Relaxed structures from a DFT study of As on Si's site next to S on Si's site in Si (Fd-3m)

They can include metastable forms, forms that only their symmetry keeps from distorting, and reference structures, such as a clean host or a free molecule. Many lattices were held, and may come from another functional. Learned potentials proposed many of the starting structures, and made any amorphous part.

A supercell with the defect (1 As, 1 S and 214 Si atoms, charge +1), relaxed in r2SCAN:
216
Lattice="16.3327 0 0 0 0 16.3327 0 -16.3327 0" pbc="T T T"
Si 0.679 -15.651 0.682
Si 6.117 -15.657 0.678
Si 11.56 -15.65 0.694
Si 3.401 -12.935 0.678
Si 8.843 -12.93 0.684
Si 14.288 -12.922 0.694
Si 0.682 -10.207 0.682
Si 6.125 -10.21 0.678
Si 11.568 -10.205 0.685
Si 3.407 -7.491 0.668
Si 8.849 -7.487 0.678
Si 14.294 -7.478 0.679
Si 0.682 -4.765 0.674
Si 6.13 -4.769 0.668
Si 11.573 -4.761 0.679
Si 3.404 -2.043 0.674
Si 8.846 -2.044 0.682
Si 14.289 -2.04 0.682
Si 4.76 -14.293 2.04
Si 15.652 -14.291 2.045
Si 2.041 -11.581 2.046
Si 7.485 -11.569 2.043
Si 4.765 -8.851 2.036
Si 15.651 -8.855 2.033
Si 10.209 -8.845 2.043
Si 2.046 -6.134 2.025
Si 7.491 -6.125 2.037
Si 12.932 -6.119 2.042
Si 4.773 -3.406 2.025
Si 10.22 -3.4 2.046
Si 15.653 -3.405 2.034
Si 2.045 -0.681 2.034
Si 7.495 -0.679 2.032
Si 12.931 -0.68 2.045
Si 10.203 -14.287 2.051
Si 12.927 -11.563 2.052
Si 3.403 -15.66 3.402
Si 8.849 -15.657 3.41
Si 14.288 -15.649 3.404
Si 0.68 -12.948 3.419
Si 6.126 -12.938 3.401
Si 11.567 -12.929 3.411
Si 3.408 -10.221 3.397
Si 8.849 -10.21 3.402
Si 14.294 -10.21 3.41
Si 0.693 -7.511 3.378
Si 6.132 -7.493 3.396
Si 11.576 -7.488 3.401
Si 3.418 -4.78 3.378
Si 8.86 -4.769 3.397
Si 14.299 -4.764 3.402
Si 6.15 -2.055 3.378
Si 0.688 -2.049 3.389
Si 11.587 -2.042 3.419
Si 15.654 -6.165 4.722
Si 2.059 -3.418 4.728
Si 4.805 -0.681 4.722
Si 15.657 -0.686 4.747
Si 2.044 -14.319 4.789
Si 7.487 -14.293 4.767
Si 12.931 -14.291 4.77
Si 4.766 -11.581 4.762
Si 10.208 -11.568 4.769
Si 15.652 -11.58 4.773
Si 2.047 -8.863 4.754
Si 7.491 -8.851 4.762
Si 12.932 -8.847 4.768
Si 4.773 -6.133 4.754
Si 10.221 -6.126 4.762
Si 7.503 -3.407 4.754
Si 12.959 -3.404 4.79
Si 10.22 -0.68 4.773
Si 6.126 -15.66 6.124
Si 11.581 -15.652 6.14
Si 3.398 -12.938 6.129
Si 8.849 -12.935 6.127
Si 14.29 -12.942 6.139
Si 0.682 -10.214 6.123
Si 6.13 -10.221 6.12
Si 11.573 -10.21 6.127
Si 3.419 -7.511 6.108
Si 8.86 -7.491 6.12
Si 14.299 -7.487 6.124
Si 0.719 -4.836 6.052
Si 6.149 -4.78 6.109
Si 11.577 -4.76 6.13
Si 3.476 -2.078 6.052
Si 8.853 -2.044 6.123
Si 0.649 -15.684 6.156
Si 14.324 -2.012 6.158
Si 15.694 -3.5 7.392
Si 2.135 -0.721 7.392
Si 4.739 -14.319 7.484
Si 10.21 -14.29 7.491
Si 15.638 -14.304 7.525
Si 2.04 -11.573 7.487
Si 7.482 -11.581 7.487
Si 12.929 -11.57 7.492
Si 4.773 -8.863 7.481
Si 15.653 -8.853 7.483
Si 10.22 -8.843 7.487
Si 2.059 -6.16 7.469
Si 7.503 -6.133 7.481
Si 12.957 -6.1 7.484
Si 4.799 -3.418 7.469
Si 10.213 -3.4 7.488
Si 7.493 -0.681 7.482
Si 12.945 -0.666 7.527
S 1.095 -2.461 8.432
Si 8.846 -15.651 8.849
Si 6.109 -12.948 8.847
Si 3.404 -10.214 8.845
Si 8.845 -10.207 8.845
Si 14.289 -10.207 8.849
Si 0.687 -7.499 8.84
Si 6.15 -7.511 8.834
Si 11.585 -7.471 8.848
Si 3.476 -4.836 8.808
Si 8.853 -4.765 8.845
Si 6.138 -2.049 8.84
Si 3.371 -15.684 8.878
Si 14.235 -15.595 8.918
Si 0.675 -12.926 8.852
Si 11.545 -12.907 8.853
Si 14.322 -4.735 8.878
Si 11.565 -2.036 8.853
Si 2.002 -14.304 10.222
Si 7.483 -14.291 10.208
Si 12.88 -14.241 10.243
Si 4.755 -11.58 10.208
Si 10.193 -11.555 10.215
Si 15.646 -11.565 10.214
Si 2.045 -8.853 10.207
Si 7.494 -8.855 10.21
Si 12.93 -8.844 10.209
Si 4.806 -6.165 10.206
Si 10.219 -6.115 10.208
Si 15.656 -6.143 10.204
Si 2.135 -3.5 10.165
Si 7.493 -3.405 10.207
Si 12.945 -3.362 10.221
Si 4.78 -0.686 10.203
Si 10.204 -0.674 10.214
As 15.634 -0.654 10.226
Si 0.649 -4.735 11.538
Si 3.37 -2.012 11.536
Si 0.609 -15.595 11.625
Si 6.124 -15.649 11.573
Si 11.541 -15.636 11.587
Si 3.388 -12.941 11.57
Si 8.833 -12.922 11.573
Si 14.273 -12.902 11.587
Si 0.679 -10.207 11.571
Si 6.117 -10.21 11.566
Si 11.559 -10.196 11.573
Si 3.403 -7.487 11.561
Si 8.848 -7.478 11.566
Si 14.286 -7.487 11.574
Si 6.125 -4.764 11.562
Si 11.581 -4.75 11.569
Si 8.845 -2.04 11.571
Si 14.239 -1.971 11.621
Si 4.757 -14.291 12.929
Si 10.187 -14.278 12.943
Si 2.036 -11.57 12.931
Si 7.475 -11.563 12.933
Si 12.916 -11.547 12.944
Si 4.759 -8.847 12.928
Si 10.202 -8.836 12.934
Si 15.652 -8.844 12.93
Si 2.044 -6.1 12.902
Si 7.486 -6.119 12.928
Si 12.93 -6.118 12.929
Si 4.737 -3.404 12.902
Si 10.21 -3.396 12.931
Si 15.639 -3.362 12.915
Si 2.001 -0.666 12.915
Si 7.483 -0.68 12.93
Si 15.618 -14.241 12.979
Si 12.883 -0.647 12.977
Si 3.388 -15.652 14.279
Si 8.834 -15.65 14.3
Si 14.273 -15.636 14.318
Si 0.675 -12.906 14.315
Si 6.117 -12.929 14.293
Si 11.56 -12.923 14.3
Si 3.4 -10.21 14.287
Si 8.843 -10.205 14.292
Si 14.287 -10.195 14.301
Si 0.679 -7.471 14.274
Si 6.126 -7.488 14.284
Si 11.567 -7.478 14.293
Si 3.398 -4.76 14.283
Si 8.848 -4.761 14.288
Si 14.29 -4.75 14.279
Si 0.675 -2.036 14.295
Si 6.108 -2.042 14.274
Si 11.546 -2.036 14.314
Si 2.041 -8.842 15.64
Si 4.765 -6.126 15.639
Si 15.652 -6.115 15.641
Si 2.04 -3.4 15.647
Si 7.481 -3.4 15.64
Si 4.755 -0.68 15.64
Si 2.036 -14.29 15.65
Si 7.476 -14.287 15.657
Si 12.917 -14.278 15.673
Si 4.759 -11.568 15.652
Si 10.202 -11.563 15.658
Si 15.645 -11.555 15.667
Si 7.484 -8.845 15.651
Si 12.926 -8.836 15.658
Si 10.207 -6.119 15.653
Si 12.929 -3.396 15.65
Si 10.195 -0.674 15.666
Si 15.646 -0.674 15.656
